Relaxed structures: P42/mnm ZnF2(101) on C2/c SrGa4O7(100)

2 cells of ZnF2(101) on 1 of SrGa4O7(100), with [10-1] along [001]; the film is strained by +1.3% and −1.6% in the plane and +0.3% along its normal. The learned potential PET-MAD placed the film on the substrate, for up to three pairs of terminations. DFT then relaxed up to 6 Å on each side of the interface, with the rest of the substrate held and the rest of the film rigid, and the same atoms of each slab alone.

The interface (56 F, 24 Ga, 42 O, 6 Sr and 28 Zn atoms), relaxed in r2SCAN+rVV10:
156
Lattice="5.7054 0 0 0 9.2136 0 0 0 50.4" pbc="T T F"
O 1.143 0.015 7.15
O 3.999 9.194 7.146
Sr 2.345 2.214 7.48
Sr 5.206 6.998 7.479
Ga 2.516 8.66 8.243
Ga 5.363 0.55 8.25
O 0.07 2.299 8.434
O 3.418 4.145 8.405
O 0.568 5.059 8.4
O 2.922 6.909 8.426
Ga 5.085 3.833 9.103
Ga 2.232 5.376 9.102
O 3.035 0.829 9.387
O 0.172 8.378 9.391
O 4.872 4.059 10.932
O 2.019 5.159 10.932
Ga 3.149 0.813 11.215
Ga 0.296 8.399 11.217
O 4.816 0.436 11.897
O 2.521 2.38 11.913
Ga 3.211 4.026 11.861
Ga 0.359 5.19 11.863
O 5.373 6.834 11.92
O 1.963 8.777 11.897
Sr 0.634 1.728 13.404
O 0.634 4.276 13.404
O 3.487 4.937 13.404
Sr 3.487 7.485 13.404
O 2.158 0.436 14.911
O 5.011 8.777 14.911
O 4.531 2.369 14.967
Ga 3.885 4.05 14.951
Ga 1.033 5.164 14.951
O 1.678 6.844 14.967
Ga 3.818 0.814 15.584
Ga 0.966 8.399 15.584
O 2.22 4.017 15.845
O 5.073 5.197 15.845
O 3.724 0.59 17.441
O 0.871 8.624 17.441
Ga 2.125 3.793 17.702
Ga 4.978 5.421 17.702
Ga 2.058 0.557 18.336
O 1.413 2.237 18.319
O 4.265 6.976 18.319
Ga 4.911 8.657 18.336
O 3.785 4.17 18.375
O 0.933 5.043 18.375
O 5.309 0.331 19.882
Sr 5.309 2.879 19.882
Sr 2.457 6.335 19.882
O 2.457 8.883 19.882
O 3.44 2.129 21.334
O 1.195 4.232 21.256
O 4.048 4.982 21.255
O 0.588 7.085 21.333
Ga 2.684 0.486 21.508
Ga 5.537 8.728 21.509
Ga 2.837 3.724 21.843
Ga 5.689 5.49 21.843
O 1.04 0.623 22.433
O 3.893 8.592 22.434
O 2.802 4.023 23.682
O 5.655 5.195 23.682
Ga 0.942 0.765 24.382
Ga 1.16 4.041 24.445
Ga 4.013 5.178 24.446
Ga 3.794 8.453 24.382
O 2.737 0.696 24.766
O 5.589 8.522 24.766
O 0.371 2.495 24.868
O 3.224 6.724 24.869
F 4.276 4.322 26.05
F 1.423 4.896 26.05
F 0.856 0.701 26.664
F 3.709 8.518 26.665
Zn 2.784 1.045 26.821
Zn 5.637 8.174 26.822
Zn 0.087 3.026 26.85
Zn 2.939 6.193 26.85
F 1.927 2.763 27.533
F 4.779 6.456 27.533
F 4.422 1.912 27.586
F 1.569 7.308 27.587
F 0.023 4.173 28.582
F 2.875 5.047 28.581
F 2.748 0.4 28.815
F 5.602 8.82 28.816
Zn 1.748 3.526 29.413
Zn 4.6 5.694 29.412
Zn 4.52 1.132 29.478
Zn 1.668 8.088 29.48
F 0.542 2.045 30.191
F 3.414 2.655 30.188
F 0.562 6.565 30.191
F 3.395 7.175 30.188
F 4.654 0.251 31.261
F 1.805 4.362 31.265
F 4.654 4.858 31.261
F 1.805 8.969 31.265
Zn 0.605 1.155 32.05
Zn 3.458 3.458 32.049
Zn 0.605 5.762 32.05
Zn 3.458 8.065 32.049
F 2.26 2.064 32.84
F 5.108 2.552 32.837
F 2.26 6.671 32.84
F 5.108 7.159 32.837
F 0.712 0.251 33.873
F 3.569 4.362 33.876
F 0.712 4.858 33.873
F 3.569 8.969 33.876
Zn 2.369 1.155 34.661
Zn 5.221 3.458 34.661
Zn 2.369 5.762 34.661
Zn 5.221 8.065 34.661
F 1.165 2.552 35.449
F 1.165 7.159 35.449
F 4.023 2.064 35.452
F 4.023 6.671 35.452
F 2.475 0.251 36.484
F 5.332 4.362 36.488
F 2.475 4.858 36.484
F 5.332 8.969 36.488
Zn 4.132 1.155 37.273
Zn 1.279 3.458 37.273
Zn 4.132 5.762 37.273
Zn 1.279 8.065 37.273
F 0.081 2.064 38.063
F 2.929 2.552 38.06
F 0.081 6.671 38.063
F 2.929 7.159 38.06
F 4.223 0.246 39.092
F 1.374 4.369 39.094
F 4.223 4.853 39.092
F 1.374 8.975 39.094
Zn 0.157 1.118 39.891
Zn 3.01 3.494 39.891
Zn 0.157 5.725 39.891
Zn 3.01 8.101 39.891
F 1.804 2.068 40.594
F 4.659 2.548 40.595
F 1.804 6.675 40.594
F 4.659 7.154 40.595
F 0.282 0.231 41.756
F 3.136 4.381 41.755
F 0.282 4.838 41.756
F 3.136 8.988 41.755
Zn 1.979 1.301 42.439
Zn 4.833 3.307 42.442
Zn 1.979 5.908 42.439
Zn 4.833 7.914 42.442
F 3.547 2.093 43.234
F 0.697 2.519 43.236
F 3.547 6.7 43.234
F 0.697 7.126 43.236

The strained slab of P42/mnm ZnF2(101) alone (56 F and 28 Zn atoms), relaxed in r2SCAN+rVV10:
84
Lattice="5.7054 0 0 0 9.2136 0 0 0 30.24" pbc="T T F"
F 1.186 0.22 6.548
F 4.041 4.398 6.547
F 1.186 4.827 6.546
F 4.041 9.004 6.548
Zn 2.757 1.008 7.339
Zn 5.611 3.609 7.342
Zn 2.757 5.614 7.339
Zn 5.611 8.215 7.342
F 4.458 2.079 8.024
F 1.601 2.535 8.025
F 4.457 6.687 8.024
F 1.602 7.142 8.025
F 2.933 0.242 9.183
F 0.08 4.372 9.187
F 2.933 4.85 9.183
F 0.081 8.979 9.187
Zn 4.58 1.191 9.889
Zn 1.728 3.424 9.89
Zn 4.58 5.798 9.889
Zn 1.728 8.031 9.89
F 0.516 2.062 10.686
F 3.366 2.548 10.686
F 0.515 6.669 10.687
F 3.366 7.155 10.685
F 4.656 0.251 11.719
F 1.807 4.362 11.723
F 4.656 4.858 11.719
F 1.807 8.969 11.723
Zn 0.607 1.155 12.507
Zn 3.46 3.458 12.507
Zn 0.607 5.762 12.507
Zn 3.46 8.065 12.507
F 2.262 2.064 13.298
F 5.11 2.552 13.295
F 2.262 6.671 13.298
F 5.11 7.159 13.295
F 0.714 0.251 14.331
F 3.571 4.362 14.334
F 0.714 4.858 14.331
F 3.571 8.969 14.334
Zn 2.371 1.155 15.119
Zn 5.223 3.458 15.119
Zn 2.371 5.762 15.119
Zn 5.223 8.065 15.119
F 4.025 2.064 15.91
F 1.167 2.552 15.907
F 4.025 6.671 15.91
F 1.167 7.159 15.907
F 2.477 0.251 16.942
F 5.334 4.362 16.946
F 2.477 4.858 16.942
F 5.334 8.969 16.946
Zn 4.134 1.155 17.731
Zn 1.281 3.458 17.73
Zn 4.134 5.762 17.731
Zn 1.281 8.065 17.73
F 0.083 2.064 18.521
F 2.931 2.552 18.518
F 0.083 6.671 18.521
F 2.931 7.159 18.518
F 4.225 0.246 19.55
F 1.376 4.369 19.552
F 4.225 4.853 19.55
F 1.376 8.975 19.552
Zn 0.159 1.118 20.349
Zn 3.012 3.494 20.349
Zn 0.159 5.725 20.349
Zn 3.012 8.101 20.349
F 1.806 2.068 21.052
F 4.661 2.548 21.053
F 1.806 6.675 21.052
F 4.661 7.154 21.053
F 0.284 0.231 22.214
F 3.138 4.381 22.213
F 0.284 4.838 22.214
F 3.138 8.988 22.213
Zn 1.981 1.301 22.897
Zn 4.835 3.307 22.9
Zn 1.981 5.908 22.897
Zn 4.835 7.914 22.9
F 3.549 2.093 23.692
F 0.699 2.519 23.694
F 3.549 6.7 23.692
F 0.699 7.126 23.694

The interface (56 F, 24 Ga, 42 O, 6 Sr and 28 Zn atoms), relaxed in r2SCAN+rVV10:
156
Lattice="5.7054 0 0 0 9.2136 0 0 0 50.4" pbc="T T F"
O 0.101 2.449 7.089
O 3.186 3.858 7.318
O 2.958 6.832 7.305
O 0.336 5.387 7.415
Ga 5.174 0.917 7.493
Ga 4.935 4.009 7.622
Ga 2.103 5.235 7.654
O 3.442 0.593 7.997
Ga 2.339 8.292 7.964
O 0.485 8.691 7.967
O 4.875 3.921 9.622
O 2.029 5.194 9.633
Ga 0.274 8.289 9.812
Ga 3.274 0.928 9.853
O 2.144 8.602 10.018
Ga 3.219 4.06 10.449
Ga 0.358 5.1 10.417
O 4.919 0.42 10.488
O 2.547 2.344 10.624
O 5.399 6.805 10.598
Sr 0.634 1.728 12.04
O 0.634 4.276 12.04
O 3.487 4.937 12.04
Sr 3.487 7.485 12.04
O 2.158 0.436 13.547
O 5.011 8.777 13.547
O 4.531 2.369 13.604
Ga 3.885 4.05 13.587
Ga 1.033 5.164 13.587
O 1.678 6.844 13.604
Ga 3.818 0.814 14.221
Ga 0.966 8.399 14.221
O 2.22 4.017 14.482
O 5.073 5.197 14.482
O 3.724 0.59 16.077
O 0.871 8.624 16.077
Ga 2.125 3.793 16.339
Ga 4.978 5.421 16.339
Ga 2.058 0.557 16.972
O 1.413 2.237 16.956
O 3.785 4.17 17.012
O 0.933 5.043 17.012
O 4.265 6.976 16.956
Ga 4.911 8.657 16.972
O 5.309 0.331 18.519
Sr 5.309 2.879 18.519
Sr 2.457 6.335 18.519
O 2.457 8.883 18.519
Ga 2.842 0.61 20.014
Ga 5.695 8.603 20.014
O 3.522 2.254 20.145
O 1.205 4.188 20.122
O 4.058 5.025 20.122
O 0.669 6.959 20.145
O 1.155 0.587 20.858
Ga 2.85 3.821 20.857
Ga 5.703 5.393 20.857
O 4.008 8.627 20.858
Ga 0.981 0.885 22.656
O 2.876 3.791 22.721
O 0.023 5.424 22.721
Ga 3.834 8.329 22.656
O 0.415 2.496 23.129
O 3.267 6.718 23.129
O 2.493 0.182 23.408
O 5.345 9.033 23.408
Ga 0.882 4.113 23.772
Ga 3.735 5.101 23.772
Sr 4.02 1.944 24.17
Sr 1.167 7.27 24.17
O 4.912 4.23 24.909
O 2.059 4.984 24.908
F 5.701 1.862 26.083
F 2.848 7.352 26.083
F 2.884 2.432 26.225
F 0.032 6.783 26.225
Zn 4.638 3.587 26.737
Zn 1.785 5.628 26.737
Zn 1.554 1.297 27.078
Zn 4.406 7.918 27.078
F 3.298 0.24 27.669
F 0.629 4.284 27.652
F 3.48 4.93 27.653
F 0.445 8.974 27.668
F 4.659 2.574 28.619
F 1.808 6.641 28.62
F 1.798 2.05 28.866
F 4.648 7.165 28.866
Zn 3.522 1.163 29.483
Zn 0.54 3.47 29.516
Zn 3.393 5.744 29.518
Zn 0.669 8.051 29.482
F 5.16 0.273 30.265
F 2.202 4.379 30.299
F 5.054 4.835 30.297
F 2.309 8.939 30.266
F 3.544 2.056 31.321
F 0.687 2.552 31.317
F 3.544 6.663 31.321
F 0.687 7.158 31.317
Zn 5.197 1.152 32.105
Zn 2.344 3.456 32.106
Zn 5.197 5.759 32.105
Zn 2.344 8.062 32.106
F 1.141 0.246 32.893
F 3.999 4.364 32.896
F 1.141 4.853 32.893
F 3.999 8.971 32.896
F 5.307 2.056 33.932
F 2.45 2.552 33.929
F 5.307 6.663 33.932
F 2.45 7.158 33.929
Zn 1.255 1.152 34.717
Zn 4.107 3.456 34.717
Zn 1.255 5.759 34.717
Zn 4.107 8.062 34.717
F 2.904 0.246 35.505
F 0.057 4.364 35.508
F 2.904 4.853 35.505
F 0.057 8.971 35.508
F 1.365 2.056 36.544
F 4.214 2.552 36.54
F 1.365 6.663 36.544
F 4.214 7.158 36.54
Zn 3.018 1.152 37.329
Zn 0.165 3.456 37.329
Zn 3.018 5.759 37.329
Zn 0.165 8.062 37.329
F 4.668 0.246 38.116
F 1.82 4.364 38.12
F 4.668 4.853 38.116
F 1.82 8.971 38.12
F 3.112 2.062 39.15
F 0.256 2.547 39.148
F 3.112 6.669 39.15
F 0.256 7.154 39.148
Zn 4.749 1.188 39.948
Zn 1.896 3.419 39.947
Zn 4.749 5.795 39.948
Zn 1.896 8.026 39.947
F 0.692 0.241 40.651
F 3.543 4.369 40.65
F 0.692 4.848 40.651
F 3.543 8.975 40.65
F 4.874 2.075 41.811
F 2.02 2.532 41.812
F 4.874 6.681 41.811
F 2.02 7.139 41.812
Zn 0.866 1.001 42.498
Zn 3.718 3.602 42.495
Zn 0.866 5.608 42.498
Zn 3.718 8.209 42.495
F 2.436 0.213 43.292
F 5.285 4.394 43.29
F 2.436 4.82 43.292
F 5.285 9 43.29

The interface (56 F, 24 Ga, 42 O, 6 Sr and 28 Zn atoms), relaxed in r2SCAN+rVV10:
156
Lattice="5.7054 0 0 0 9.2136 0 0 0 50.4" pbc="T T F"
O 3.527 9.06 6.828
Sr 4.581 6.844 7.241
O 3.481 4.676 7.739
O 5.555 2.338 7.794
Ga 4.614 0.867 7.935
O 0.439 5.246 7.991
Ga 2.163 8.857 8.137
Ga 4.971 3.895 8.455
Ga 2.101 5.417 8.637
O 2.631 7.177 8.62
O 0.29 8.779 8.59
O 3.082 0.997 9.054
O 4.805 3.959 10.363
O 1.937 4.927 10.414
Ga 0.311 8.374 10.548
Ga 3.169 0.825 10.867
O 5.331 6.785 11.107
Ga 0.287 5.108 11.274
O 1.915 8.768 11.336
O 4.846 0.33 11.354
Ga 3.206 3.977 11.351
O 2.66 2.317 11.724
Sr 0.634 1.728 12.865
O 0.634 4.276 12.865
O 3.487 4.937 12.865
Sr 3.487 7.485 12.865
O 2.158 0.436 14.372
O 4.531 2.369 14.428
Ga 3.885 4.05 14.412
Ga 1.033 5.164 14.412
O 1.678 6.844 14.428
O 5.011 8.777 14.372
Ga 3.818 0.814 15.045
Ga 0.966 8.399 15.045
O 2.22 4.017 15.307
O 5.073 5.197 15.307
O 3.724 0.59 16.902
O 0.871 8.624 16.902
Ga 2.125 3.793 17.163
Ga 4.978 5.421 17.163
Ga 2.058 0.557 17.797
O 1.413 2.237 17.78
O 3.785 4.17 17.837
O 0.933 5.043 17.837
O 4.265 6.976 17.78
Ga 4.911 8.657 17.797
O 5.309 0.331 19.343
Sr 5.309 2.879 19.343
Sr 2.457 6.335 19.343
O 2.457 8.883 19.343
O 3.435 2.238 20.735
O 1.177 4.235 20.792
O 4.047 5.032 20.814
Ga 2.776 0.586 20.873
Ga 5.641 8.678 20.913
O 0.623 7.015 21.004
Ga 2.828 3.792 21.419
Ga 5.675 5.407 21.552
O 1.128 0.648 21.826
O 3.982 8.733 21.795
O 2.785 3.754 23.265
O 5.58 4.904 23.378
Ga 3.86 8.286 23.603
Ga 1 0.652 23.681
O 3.121 6.65 23.792
O 5.572 8.52 24.146
Ga 1.167 3.833 24.214
Ga 3.804 5.031 24.259
O 2.654 0.254 24.402
O 0.528 2.17 24.652
O 2.145 4.705 25.527
Sr 1.234 6.972 25.459
F 4.873 5.116 25.781
F 3.793 2.516 26.128
Zn 2.79 0.669 26.328
F 3.541 7.904 26.324
Zn 5.592 1.707 26.474
F 0.937 9.169 26.636
Zn 2.753 3.96 27.133
F 1.514 2.212 27.504
F 4.253 0.793 27.771
F 0.658 6.485 27.81
Zn 4.523 7.339 27.826
F 3.651 5.635 28.029
F 5.145 3.361 28.856
F 2.747 8.213 28.93
F 2.366 3.897 29.068
F 5.411 8.217 29.291
Zn 1.031 2.606 29.704
Zn 1.303 7.059 29.675
Zn 3.975 0.321 29.791
Zn 4.077 4.755 29.778
F 2.695 1.609 30.477
F 0.025 5.687 30.494
F 5.598 1.256 30.585
F 2.836 6.133 30.603
F 1.262 3.419 31.575
F 4.11 3.914 31.571
F 1.262 8.026 31.575
F 4.11 8.521 31.571
Zn 0.061 0.211 32.36
Zn 2.914 2.515 32.359
Zn 0.061 4.818 32.36
Zn 2.914 7.122 32.359
F 4.564 1.609 33.147
F 4.564 6.215 33.147
F 1.716 1.12 33.15
F 1.716 5.727 33.15
F 3.025 3.419 34.186
F 0.168 3.914 34.183
F 3.025 8.026 34.186
F 0.168 8.521 34.183
Zn 1.825 0.211 34.971
Zn 4.678 2.515 34.971
Zn 1.825 4.818 34.971
Zn 4.678 7.122 34.971
F 3.479 1.12 35.762
F 0.622 1.609 35.759
F 3.479 5.727 35.762
F 0.622 6.215 35.759
F 4.788 3.419 36.798
F 1.931 3.914 36.794
F 4.788 8.026 36.798
F 1.931 8.521 36.794
Zn 3.588 0.211 37.583
Zn 0.735 2.515 37.583
Zn 3.588 4.818 37.583
Zn 0.735 7.122 37.583
F 5.243 1.12 38.373
F 2.385 1.609 38.37
F 5.243 5.727 38.373
F 2.385 6.215 38.37
F 0.83 3.425 39.404
F 3.679 3.91 39.402
F 0.83 8.032 39.404
F 3.679 8.517 39.402
Zn 5.319 0.175 40.201
Zn 2.466 2.55 40.202
Zn 5.319 4.782 40.201
Zn 2.466 7.157 40.202
F 1.26 1.124 40.904
F 4.115 1.604 40.905
F 1.26 5.731 40.904
F 4.115 6.211 40.905
F 2.592 3.437 42.065
F 5.443 3.894 42.066
F 2.592 8.044 42.065
F 5.443 8.501 42.066
Zn 1.435 0.358 42.749
Zn 1.435 4.965 42.749
Zn 4.289 2.364 42.752
Zn 4.289 6.971 42.752
F 3.003 1.149 43.544
F 0.154 1.576 43.546
F 3.003 5.756 43.544
F 0.154 6.182 43.546
